Relaxed structures: amorphous SiO2/HfO2 with an oxide layer of 75% Ti and 25% Po

Each slab has the added oxide between SiO2 below and HfO2 above. Learned potentials melted, quenched and relaxed it. DFT then relaxed only its middle, for up to 12 steps.

A slab (Hf24O112Po2Si24Ti6), relaxed in r2SCAN:
168
Lattice="10.5 0 0 0 10.5 0 0 0 29" pbc="T T F"
O 6.931 1.698 5.105
O 6.355 4.455 5.335
O 7.755 9.486 5.329
O 8.863 3.273 5.454
O 6.727 7.056 5.604
Si 7.271 3.165 5.749
O 9.401 7.14 5.692
Si 6.895 0.259 5.907
O 0.881 2.665 5.942
O 5.298 10.439 5.909
O 4.234 6.1 6.019
Si 8.002 7.991 5.991
Si 5.842 5.8 6.15
O 1.516 6.285 6.158
O 3.029 1.208 6.527
O 3.01 3.944 6.55
Si 10.006 3.238 6.591
Si 2.876 5.554 6.743
Si 10.464 6.344 6.698
Si 2.219 2.569 6.861
O 10.113 4.796 7.037
Si 4.367 0.51 7.112
O 7.133 3.147 7.362
O 7.339 0.576 7.465
O 8.03 8.326 7.576
O 6.109 5.636 7.737
O 9.803 2.257 7.91
O 5.075 1.674 8.015
O 10.271 7.116 8.122
O 4.183 9.731 8.075
Si 6.678 1.872 8.232
O 2.779 5.827 8.343
O 1.797 2.549 8.441
Si 8.895 7.682 8.781
O 5.899 7.92 8.882
Si 0.436 1.957 9.057
Si 6.381 6.411 9.12
O 0.643 0.37 9.2
O 1.49 8.426 9.276
Si 4.74 8.892 9.403
O 7.978 6.532 9.465
Si 2.348 7.019 9.476
O 9.386 8.958 9.583
O 7.198 1.999 9.716
Si 0.401 9.448 9.862
O 3.683 7.795 9.99
O 5.594 5.664 10.32
O 0.185 2.568 10.522
O 1.525 6.177 10.57
O 5.397 9.749 10.639
Si 7.148 2.341 11.285
O 3.603 3.849 11.261
Si 5.027 4.715 11.476
O 0.193 9.554 11.498
O 6.008 3.397 11.614
O 7.838 9.03 11.587
O 8.474 3.081 11.734
O 9.754 7.141 11.705
Si 10.069 3.159 11.894
Si 0.575 6.186 11.888
Si 6.474 9.875 11.895
O 6.868 0.955 12.055
O 0.032 4.684 12.124
Si 9.352 8.678 12.088
O 2.811 1.306 12.445
O 4.79 5.178 12.996
O 1.458 6.811 13.081
O 10.358 2.239 13.216
Po 3.82 3.066 13.157
O 5.883 9.43 13.323
Po 1.666 0.14 13.577
O 9.396 9.018 13.639
O 2.134 3.867 13.862
O 3.146 9.257 13.98
Hf 2.308 7.375 14.73
Ti 9.718 2.282 15.009
Hf 5.008 9.518 15.095
O 4.768 1.057 15.189
O 1.998 1.206 15.243
Si 1.801 4.128 15.449
O 9.759 0.586 15.473
O 8.081 2.889 15.474
O 4.308 7.434 15.47
O 1.025 8.61 15.518
Hf 9.651 9.034 15.604
O 1.931 5.712 15.7
O 0.322 3.552 15.792
O 8.984 7.119 15.754
Ti 3.463 1.282 16.387
O 2.93 3.37 16.361
O 6.492 9.064 16.407
O 6.877 5.582 16.505
Ti 5.213 6.525 16.782
O 3.657 9.943 16.805
Si 8.302 6.324 16.918
Ti 7.594 3.552 17.13
O 4.393 5.241 17.579
O 9.448 9.26 17.649
O 9.013 5.077 17.676
O 6.273 2.809 17.837
O 3.845 1.936 18.153
O 7.918 7.282 18.197
O 8.943 2.743 18.28
O 5.043 7.66 18.288
O 1.365 5.156 18.391
Hf 6.811 9.102 18.404
O 1.276 2.755 18.48
Hf 3.036 3.904 18.456
O 1.562 10.474 18.461
O 1.585 8.019 18.562
Ti 10.364 4.01 18.805
Hf 3.276 9.382 18.811
Ti 0.104 9.323 18.966
O 5.212 10.184 19.033
O 7.727 0.129 19.117
Hf 4.938 1.521 19.852
Hf 8.531 1.637 19.943
Hf 1.479 6.568 19.901
Hf 1.512 1.399 19.953
O 6.668 5.413 19.983
O 3.296 5.452 19.951
Hf 4.986 6.525 20.035
Hf 8.307 6.476 20.049
O 10.241 0.312 20.103
O 10.1 5.439 20.075
O 3.214 0.285 20.306
O 10.186 8 20.326
O 3.291 2.859 20.357
O 10.279 2.878 20.436
O 3.346 7.983 20.408
O 6.783 8.02 20.368
O 6.712 2.446 20.462
O 1.493 1.618 22.065
O 4.996 1.619 22.065
O 8.491 1.613 22.062
O 1.488 6.867 22.063
O 4.994 6.869 22.06
O 8.497 6.862 22.061
O 1.494 4.144 22.254
O 4.993 4.145 22.251
O 8.493 4.138 22.257
O 1.494 9.393 22.254
O 4.993 9.395 22.252
O 8.495 9.39 22.254
Hf 3.243 3.028 22.546
Hf 6.742 3.025 22.547
Hf 10.244 3.025 22.546
Hf 3.242 8.279 22.544
Hf 6.742 8.277 22.542
Hf 10.243 8.273 22.547
Hf 1.494 0.36 23.647
Hf 4.994 0.361 23.645
Hf 8.493 0.359 23.645
Hf 1.493 5.611 23.645
Hf 4.993 5.612 23.642
Hf 8.493 5.61 23.645
O 3.244 1.653 24.017
O 6.744 1.652 24.021
O 10.241 1.65 24.017
O 3.242 6.903 24.013
O 6.743 6.904 24.013
O 10.241 6.901 24.022
O 3.244 4.462 24.071
O 6.74 4.463 24.072
O 10.245 4.46 24.072
O 3.244 9.711 24.073
O 6.742 9.711 24.069
O 10.244 9.71 24.073

A slab (Hf24O112Po2Si24Ti6), relaxed in r2SCAN:
168
Lattice="10.5 0 0 0 10.5 0 0 0 29" pbc="T T F"
O 0.493 5.216 5.24
O 2.573 7.153 5.428
O 10.473 7.84 5.683
O 10.097 2.412 5.844
Si 1.056 6.641 5.866
O 5.292 7.533 5.948
O 3.752 9.564 5.98
O 7.954 8.522 6.093
Si 0.107 3.94 6.232
O 7.368 5.939 6.308
Si 3.743 7.962 6.28
O 5.491 1.182 6.447
Si 6.806 7.455 6.564
Si 9.496 8.738 6.636
O 10.063 10.273 6.57
O 2.925 1.389 6.719
Si 4.159 0.345 6.872
O 1.523 3.655 6.936
O 8.011 1.134 6.98
Si 9.605 1.288 6.952
O 6.892 3.44 7.101
O 9.396 4.462 7.17
Si 7.82 4.749 7.333
Si 6.64 1.864 7.378
O 1.114 6.364 7.458
Si 2.595 2.684 7.61
O 3.295 7.754 7.845
O 3.906 3.559 7.929
O 6.683 7.696 8.175
O 9.544 8.254 8.197
O 10.08 1.79 8.446
O 5.128 5.672 8.397
O 4.412 10.347 8.409
Si 2.109 6.927 8.59
O 6.284 1.548 8.943
O 7.615 5.301 8.852
O 2.072 2.208 9.046
Si 4.027 4.717 9.05
Si 6.416 6.373 9.06
O 2.704 5.606 9.355
Si 5.382 0.347 9.636
O 1.36 7.973 9.554
Si 10.228 8.004 9.624
Si 0.542 2.271 9.656
O 9.867 6.485 10.059
O 0.071 3.766 10.173
O 6.266 9.614 10.275
O 4.746 4.115 10.385
O 5.992 6.895 10.514
O 9.747 9.283 10.478
O 0.45 1.171 10.826
O 4.489 0.911 10.875
Si 10.169 5.158 10.951
Si 6.362 8.309 11.255
Si 10.237 10.397 11.541
O 8.774 4.968 11.791
O 0.886 5.576 11.941
O 7.809 7.918 11.898
Si 4.906 4.303 11.979
O 8.978 0.53 12.368
Si 4.244 1.356 12.414
O 3.597 5.155 12.381
O 5.241 8.442 12.432
O 0.772 9.607 12.499
O 5.014 2.796 12.63
O 2.706 1.614 12.817
O 6.172 4.944 12.773
Po 7.882 6.182 13.145
Ti 2.135 5.696 13.233
O 4.91 0.321 13.475
O 7.705 2.612 13.648
Si 8.827 1.48 13.692
Si 5.338 9.29 13.82
O 10.255 2.308 13.857
O 1.957 7.46 13.886
O 1.592 4.117 14.145
Ti 1.531 1.824 14.232
Ti 0.805 8.965 14.222
O 6.893 9.225 14.225
O 9.621 5.742 14.316
O 9.535 8.597 14.434
O 1.189 0.218 14.75
Hf 6.199 3.383 14.776
O 8.661 0.485 14.972
O 3.488 5.772 14.992
O 4.416 8.612 14.97
O 4.189 3.151 15.135
Si 8.264 9.416 15.085
Po 10.304 4.263 15.466
Ti 3.099 7.505 15.616
O 6.75 5.082 15.714
Ti 2.925 4.145 15.769
O 1.592 2.582 16
O 1.709 8.708 16.02
O 6.611 2.195 16.152
O 1.209 5.547 16.174
O 7.959 8.752 16.502
O 3.168 7.086 17.473
O 2.868 4.042 17.665
O 0.308 0.482 17.843
O 8.015 3.832 17.818
Hf 6.712 5.447 17.762
O 5.515 0.34 17.875
O 2.786 0.53 17.85
O 8.025 0.509 17.938
O 0.275 3.949 17.925
O 5.907 7.399 17.861
O 5.394 3.912 17.994
O 0.515 7.466 18.03
Hf 1.563 9.34 18.027
Hf 6.823 2.131 18.139
Hf 1.618 2.184 18.134
Hf 6.844 9.31 18.088
Hf 1.59 5.702 18.227
O 8.374 5.981 18.924
Hf 4.194 0.432 19.349
Hf 4.4 7.358 19.296
O 3.105 9.026 19.318
Hf 9.449 0.48 19.361
Ti 4.203 3.973 19.42
Hf 9.361 3.959 19.356
Hf 9.602 7.475 19.439
O 8.342 9.036 19.419
O 3.12 2.377 19.529
O 3.132 5.613 19.598
O 8.341 2.224 19.683
O 5.568 2.121 19.825
O 0.363 2.181 19.793
O 5.636 5.634 19.778
O 5.574 9.142 19.824
O 0.367 9.277 19.813
O 0.302 5.653 19.861
O 4.437 0.427 21.476
O 9.688 0.424 21.472
O 4.438 3.931 21.479
O 9.689 3.925 21.468
O 4.437 7.427 21.479
O 9.686 7.425 21.469
O 1.717 0.423 21.676
O 6.967 0.423 21.663
O 1.719 3.922 21.673
O 6.968 3.923 21.664
O 1.718 7.425 21.674
O 6.964 7.421 21.671
Hf 0.605 2.173 21.958
Hf 5.852 2.173 21.954
Hf 0.605 5.673 21.954
Hf 5.85 5.671 21.962
Hf 0.604 9.173 21.957
Hf 5.852 9.173 21.956
Hf 3.192 0.423 23.064
Hf 8.438 0.421 23.055
Hf 3.19 3.923 23.065
Hf 8.441 3.921 23.053
Hf 3.19 7.423 23.066
Hf 8.441 7.42 23.055
O 4.488 2.177 23.431
O 9.736 2.176 23.428
O 4.487 5.674 23.44
O 9.736 5.671 23.426
O 4.489 9.176 23.435
O 9.737 9.17 23.429
O 2.045 2.174 23.49
O 7.294 2.171 23.477
O 2.044 5.674 23.485
O 7.295 5.669 23.483
O 2.046 9.174 23.489
O 7.296 9.174 23.478

A slab (Hf24O112Po2Si24Ti6), relaxed in r2SCAN:
168
Lattice="10.5 0 0 0 10.5 0 0 0 29" pbc="T T F"
O 1.396 0.926 5.174
O 4.021 1.155 5.215
O 2.792 8.955 5.22
O 6.609 2.054 5.369
O 0.823 3.657 5.479
Si 2.76 0.124 5.634
O 9.337 1.757 5.621
O 4.731 3.863 5.744
O 4.261 6.503 5.671
Si 0.438 2.083 5.864
Si 5.057 2.26 5.902
O 1.676 6.366 6.068
Si 2.963 7.455 6.051
O 9.622 5.495 6.28
Si 7.914 2.068 6.374
Si 0.707 5.04 6.418
Si 5.08 5.308 6.469
O 6.716 5.609 6.481
O 8.079 3.522 7.078
Si 8.201 5.135 7.051
O 2.84 0.066 7.253
O 0.707 1.94 7.446
O 5.08 1.998 7.515
O 3.342 8.028 7.528
O 7.493 1.018 7.565
O 5.368 9.921 7.828
O 1.086 4.467 7.93
O 4.499 5.243 7.998
Si 3.788 9.513 8.021
Si 6.01 0.874 8.244
O 8.447 5.785 8.508
Si 0.792 3.009 8.649
O 0.454 6.936 8.599
Si 9.543 6.787 9.232
O 9.838 3.02 9.417
O 8.869 8.306 9.423
Si 4.428 5.592 9.575
O 3.563 9.63 9.623
O 6.137 0.941 9.845
O 1.809 2.417 9.764
O 4.302 7.162 9.923
O 9.311 0.449 9.96
O 5.771 5.081 10.317
O 3.143 4.933 10.38
Si 9.381 1.956 10.529
Si 9.224 9.418 10.505
Si 3.984 8.51 10.706
O 9.578 6.214 10.815
Si 6.442 1.689 11.232
O 7.96 2.327 11.211
O 0.158 9.166 11.236
Si 1.659 2.011 11.322
O 5.391 2.827 11.518
O 5.329 8.889 11.532
O 8.017 9.372 11.609
O 2.097 0.503 11.658
O 0.035 2.066 11.728
O 2.721 8.451 11.736
Ti 5.998 4.522 12.039
Si 3.007 4.613 11.955
Si 1.533 9.516 11.98
O 2.534 3.068 12.158
Si 8.938 6.049 12.241
O 7.387 5.736 12.326
Si 6.575 9.516 12.305
O 6.341 0.626 12.486
O 4.384 4.991 12.735
O 1.858 5.47 12.771
O 9.763 4.874 13.094
O 9.195 7.363 13.244
O 6.789 3.386 13.634
O 1.2 9.476 13.587
Si 0.749 4.962 13.793
O 6.683 8.839 13.795
O 0.872 3.421 14.315
Po 9.492 2.65 14.461
Ti 8.025 7.787 14.503
Ti 5.957 2.302 14.735
O 4.257 1.429 14.935
O 7.374 6.095 15.044
O 0.635 5.864 15.162
O 8.722 9.38 15.35
O 0.043 1.124 15.368
O 7.362 1.197 15.353
Po 0.672 9.76 15.452
O 5.757 3.277 16.215
O 9.396 3.676 16.198
Ti 7.169 10.069 16.158
O 2.612 10.16 16.162
Si 3.926 0.656 16.304
O 9.076 7.253 16.518
O 6.439 8.097 16.477
Ti 10.193 5.702 16.713
O 5.329 10.361 16.714
Ti 7.278 6.362 16.779
O 3.647 1.687 17.636
O 6.206 5.331 17.937
O 8.637 5.252 17.915
O 7.838 10.094 17.928
O 0.523 7.038 18.036
O 0.453 1.948 18.148
Hf 5.597 3.322 18.138
O 0.645 4.506 18.051
O 3.837 7.144 18.087
O 0.468 9.596 18.143
O 7.48 2.424 18.262
O 3.768 4.266 18.267
Hf 9.306 3.182 18.366
Hf 5.473 8.371 18.365
Hf 2.154 3.062 18.509
Hf 9.278 8.335 18.541
O 3.774 9.561 18.468
O 7.423 7.538 18.584
Hf 2.18 8.314 18.634
Hf 7.421 0.726 19.631
O 5.54 1.734 19.602
Hf 0.401 0.512 19.681
Hf 3.965 0.537 19.743
Hf 4.002 5.75 19.668
Hf 7.387 5.838 19.726
Hf 0.459 5.726 19.761
O 2.249 1.633 19.923
O 9.21 1.669 19.899
O 2.193 6.865 20.018
O 9.332 6.947 20.01
O 5.563 6.995 19.984
O 5.818 9.727 20.008
O 9.245 4.339 20.126
O 9.195 9.655 20.12
O 2.09 4.301 20.169
O 5.756 4.404 20.15
O 2.034 9.589 20.21
O 0.435 0.274 21.811
O 3.945 0.274 21.813
O 7.435 0.274 21.814
O 0.439 5.525 21.811
O 3.943 5.522 21.812
O 7.437 5.524 21.812
O 0.439 2.994 22
O 3.941 2.993 22.002
O 7.444 2.994 22.004
O 0.435 8.245 22.014
O 3.939 8.244 22.011
O 7.433 8.243 22.013
Hf 2.191 4.108 22.289
Hf 5.692 4.111 22.289
Hf 9.191 4.108 22.29
Hf 2.187 9.356 22.295
Hf 5.687 9.361 22.3
Hf 9.184 9.357 22.297
Hf 0.437 1.521 23.394
Hf 3.939 1.522 23.396
Hf 7.439 1.522 23.398
Hf 0.436 6.768 23.4
Hf 3.938 6.769 23.4
Hf 7.434 6.768 23.401
O 2.187 0.222 23.767
O 5.688 0.226 23.777
O 9.184 0.223 23.77
O 2.188 2.664 23.814
O 5.69 2.668 23.815
O 9.192 2.666 23.82
O 2.187 5.469 23.767
O 5.688 5.471 23.771
O 9.188 5.471 23.769
O 2.187 7.911 23.823
O 5.684 7.915 23.829
O 9.183 7.912 23.825

A slab (Hf24O112Po2Si24Ti6), relaxed in r2SCAN:
168
Lattice="10.5 0 0 0 10.5 0 0 0 29" pbc="T T F"
O 1.267 0.123 5.26
O 2.345 2.781 5.431
O 0.49 7.967 5.364
O 6.557 0.323 5.454
O 9.202 10.196 5.5
O 3.813 0.568 5.572
O 9.549 5.747 5.752
Si 0.176 9.542 5.832
Si 2.338 1.19 5.889
O 1.743 5.409 5.917
O 5.148 8.707 5.86
O 7.135 4.186 6.078
O 4.388 4.452 6.145
Si 0.481 6.482 6.15
Si 5.132 10.328 6.117
O 7.004 6.656 6.173
Si 2.765 4.144 6.287
Si 7.849 10.387 6.385
Si 8.097 5.47 6.453
Si 6.256 7.944 6.792
Si 5.749 4.013 6.968
O 7.51 8.94 7.056
O 0.181 9.492 7.446
O 1.971 1.234 7.473
O 5.652 2.505 7.522
O 7.8 0.941 7.646
O 5.297 0.058 7.742
O 0.517 6.892 7.724
O 2.685 3.723 7.857
O 8.501 5.274 8.028
O 5.387 7.601 8.122
Si 6.307 1.23 8.294
O 5.978 4.854 8.358
Si 0.326 8.301 8.514
Si 2.272 2.344 8.602
Si 7.32 5.207 9.171
O 1.756 8.458 9.357
O 1.001 2.895 9.488
O 9.55 8.299 9.508
O 3.158 1.566 9.678
Si 5.872 7.769 9.669
O 6.223 1.257 9.879
O 6.859 6.504 10.028
O 6.971 8.973 9.962
O 7.765 4.095 10.26
O 4.416 7.803 10.391
Si 2.872 8.403 10.566
Si 8.511 8.972 10.575
O 9.076 0.012 10.842
Si 0.939 3.339 11.044
O 3.244 9.911 11.02
Si 2.786 1.004 11.204
O 0.975 4.932 11.328
Si 5.916 1.127 11.45
O 1.143 0.52 11.489
O 5.439 4.23 11.487
O 10.076 2.582 11.575
Si 10.096 0.934 11.723
Si 6.995 3.827 11.653
O 2.191 7.386 11.677
O 4.378 1.63 11.828
O 2.289 2.686 11.806
O 8.519 8.136 11.967
O 6.985 2.224 12.057
O 6.058 10.249 12.242
Si 1.818 5.938 12.345
Ti 4.089 3.584 12.543
O 3.183 5.132 12.713
O 7.783 4.491 12.924
O 9.492 0.832 13.257
O 3.314 10.427 13.585
O 1.006 6.148 13.704
Ti 5.039 10.086 13.827
Hf 8.305 7.872 13.906
O 5.038 3.357 14.04
Po 8.277 2.991 14.283
O 9.738 9.059 14.499
O 6.781 9.003 14.591
Si 9.693 0.142 14.734
O 10.133 3.598 14.858
O 9.034 6.433 14.945
O 5.502 0.89 14.965
O 4.284 8.676 15.036
O 2.77 2.284 15.073
Po 2.154 9.195 15.06
O 0.665 0.614 15.226
O 6.115 6.735 15.533
Ti 4.445 2.296 15.558
Hf 0.355 5.931 15.596
O 8.572 0.785 15.695
O 7.476 3.979 15.86
Hf 1.012 2.535 16.022
O 1.486 7.472 16.125
Ti 5.82 8.444 16.117
Ti 6.009 5.115 16.271
O 4.559 3.997 16.458
O 1.664 4.449 16.452
O 2.712 10.273 16.645
O 6.929 9.389 17.441
O 4.526 1.701 17.508
O 9.925 2.376 17.481
O 9.859 5.366 17.507
O 9.917 9.514 17.509
O 4.615 8.473 17.663
Hf 8.462 0.341 17.812
O 2.038 2.188 17.819
O 6.969 5.403 17.775
O 4.396 6.034 17.757
O 7.296 2.162 17.895
Hf 3.08 4.349 18.005
Hf 8.442 3.891 18.069
Ti 3.172 0.5 18.234
Si 3.456 7.435 18.472
O 2.247 6.19 18.652
O 2.37 8.686 18.736
Hf 5.786 2.073 19.215
Hf 0.447 9.27 19.174
Hf 0.509 2.198 19.307
O 4.617 3.841 19.277
Hf 0.35 5.625 19.281
Hf 5.896 9.071 19.29
Hf 5.766 5.698 19.396
O 4.569 0.254 19.463
O 9.772 0.572 19.464
O 9.743 3.866 19.625
O 10.32 7.46 19.586
O 7.116 0.286 19.667
O 1.853 0.519 19.68
O 1.815 3.937 19.677
O 6.996 7.386 19.739
O 7.114 3.935 19.765
O 4.402 7.377 19.838
O 0.746 2.158 21.409
O 5.992 2.164 21.414
O 0.737 5.662 21.413
O 5.989 5.658 21.399
O 0.739 9.152 21.415
O 5.992 9.153 21.408
O 3.27 2.156 21.608
O 8.518 2.16 21.603
O 3.263 5.658 21.601
O 8.516 5.66 21.612
O 3.267 9.156 21.602
O 8.517 9.161 21.616
Hf 2.154 0.406 21.894
Hf 7.405 0.41 21.898
Hf 2.153 3.907 21.892
Hf 7.402 3.911 21.893
Hf 2.149 7.407 21.896
Hf 7.404 7.409 21.893
Hf 4.738 2.158 22.997
Hf 9.989 2.16 22.992
Hf 4.74 5.657 22.984
Hf 9.987 5.659 23
Hf 4.738 9.155 22.99
Hf 9.99 9.159 23.002
O 0.783 0.409 23.365
O 3.592 0.405 23.421
O 6.031 0.407 23.366
O 8.843 0.416 23.426
O 0.782 3.911 23.365
O 3.591 3.909 23.418
O 6.032 3.914 23.365
O 8.84 3.908 23.422
O 0.781 7.41 23.375
O 3.591 7.407 23.417
O 6.031 7.404 23.361
O 8.839 7.41 23.427

A slab (Hf24O112Po2Si24Ti6), relaxed in r2SCAN:
168
Lattice="10.5 0 0 0 10.5 0 0 0 29" pbc="T T F"
O 7.506 3.908 5.056
O 5.923 6.235 5.245
O 10.264 2.8 5.333
Si 8.931 3.667 5.842
Si 6.281 4.722 5.817
O 4.933 3.802 5.889
O 3.517 6.931 5.874
O 5.306 8.948 5.887
O 1.143 0.468 5.963
O 2.437 2.69 5.97
Si 5.055 7.336 6.111
O 4.754 1.205 6.181
Si 0.943 2.064 6.248
O 9.44 5.187 6.152
O 1.452 8.335 6.369
Si 3.985 2.627 6.518
O 1.377 5.684 6.694
Si 4.836 10.209 6.846
Si 2.263 7.018 6.878
Si 1.723 9.815 6.948
O 8.547 2.899 7.225
O 6.855 5.044 7.306
O 3.308 9.922 7.273
Si 10.419 5.594 7.373
O 5.298 7.05 7.698
O 0.447 2.175 7.818
O 3.798 2.827 8.122
O 10.167 6.987 8.149
O 5.816 10.239 8.152
Si 6.586 6.3 8.29
Si 9.658 3 8.403
O 7.691 7.498 8.355
O 1.031 9.946 8.37
O 2.628 7.058 8.458
O 10.247 4.505 8.555
Si 9.006 7.25 9.321
Si 4.005 2.704 9.707
Si 5.941 0.138 9.756
O 6.262 6.031 9.827
O 9.101 2.805 9.905
Si 0.992 9.694 9.911
O 4.984 1.437 10.005
Si 2.078 6.983 9.987
O 0.821 8.05 10.101
O 7.525 0.363 10.154
O 4.734 4.028 10.225
O 10.237 0.123 10.293
O 1.82 5.425 10.302
O 9.008 5.947 10.347
O 8.792 8.523 10.27
O 2.549 2.82 10.443
O 2.369 10.04 10.7
Si 8.807 10.043 10.772
Si 5.84 4.951 10.913
O 5.507 9.591 10.96
Ti 9.044 4.26 11.069
O 7.138 4.048 11.225
O 2.971 7.548 11.224
Si 1.935 4.109 11.254
O 0.417 3.836 11.79
Si 2.534 8.964 11.939
O 5.184 5.662 12.219
O 8.991 10.08 12.373
O 2.842 4.383 12.573
Si 5.279 9.73 12.571
O 1.095 9.036 12.684
O 0.604 1.156 12.896
O 3.767 9.259 12.933
O 8.757 3.84 12.967
O 5.277 0.801 13.065
Po 7.139 2.423 13.236
Si 10.481 10.186 13.159
Si 4.265 4.771 13.261
O 5.194 3.463 13.51
O 6.385 9.038 13.537
Hf 10.484 2.882 13.787
O 8.811 1.742 14.29
O 3.999 5.566 14.649
O 10.134 9.806 14.666
Ti 4.915 1.205 14.889
O 0.415 4.537 14.86
O 6.441 2.134 15.197
O 8.464 6.277 15.187
Si 6.424 9.065 15.204
O 3.313 1.796 15.32
O 0.536 1.876 15.476
O 5.945 7.551 15.611
O 5.136 10.029 15.647
Po 6.628 5.615 15.698
O 1.478 7.131 15.844
O 7.715 9.689 15.931
Hf 9.355 0.58 16.008
Hf 10.262 6 15.959
Hf 3.386 6.408 16.411
Ti 1.962 1.359 16.505
O 8.898 2.59 16.838
O 0.752 10.398 16.885
O 5.122 5.774 17.307
O 9.888 7.594 17.411
O 3.281 8.146 17.424
Hf 1.132 8.545 17.353
O 7.486 5.001 17.476
O 1.902 2.611 17.742
O 10.184 5.126 17.804
O 3.067 0.359 17.887
O 9.082 0.201 18.049
O 2.462 5.604 17.971
Ti 8.839 3.722 18.108
O 6.186 0.416 18.259
O 6.263 8.374 18.291
Hf 4.595 9.56 18.41
Ti 7.66 9.506 18.612
Ti 1.408 4.212 18.853
O 5.563 3.48 19.134
Hf 6.074 5.341 19.137
O 10.4 3.065 19.208
O 1.085 8.017 19.278
O 8.024 2.674 19.445
Hf 9.717 6.792 19.445
Hf 2.615 1.51 19.587
O 8.618 8.387 19.622
Hf 9.579 1.292 19.717
Hf 6.23 1.743 19.735
O 2.636 3.468 19.844
Hf 2.828 6.992 19.766
O 8.025 5.583 19.946
O 3.954 8.552 19.938
O 0.941 0.548 20.117
O 4.403 0.668 20.113
O 4.396 5.753 20.14
O 7.803 0.278 20.234
O 0.929 5.593 20.155
O 2.657 1.606 21.836
O 6.158 1.61 21.836
O 9.658 1.605 21.837
O 2.656 6.854 21.82
O 6.154 6.858 21.819
O 9.66 6.854 21.823
O 2.657 4.324 22.02
O 6.159 4.329 22.023
O 9.661 4.324 22.018
O 2.656 9.579 22.027
O 6.159 9.582 22.03
O 9.657 9.579 22.027
Hf 0.907 0.193 22.318
Hf 4.407 0.193 22.318
Hf 7.909 0.194 22.32
Hf 0.909 5.441 22.302
Hf 4.407 5.44 22.301
Hf 7.911 5.44 22.299
Hf 2.658 2.856 23.418
Hf 6.159 2.858 23.417
Hf 9.66 2.858 23.417
Hf 2.656 8.1 23.409
Hf 6.157 8.101 23.409
Hf 9.657 8.102 23.41
O 0.911 1.559 23.794
O 4.409 1.558 23.793
O 7.909 1.561 23.795
O 0.908 4.003 23.836
O 4.407 4.001 23.834
O 7.911 4.003 23.832
O 0.91 6.804 23.778
O 4.406 6.803 23.777
O 7.906 6.806 23.773
O 0.905 9.246 23.84
O 4.405 9.245 23.838
O 7.908 9.246 23.842
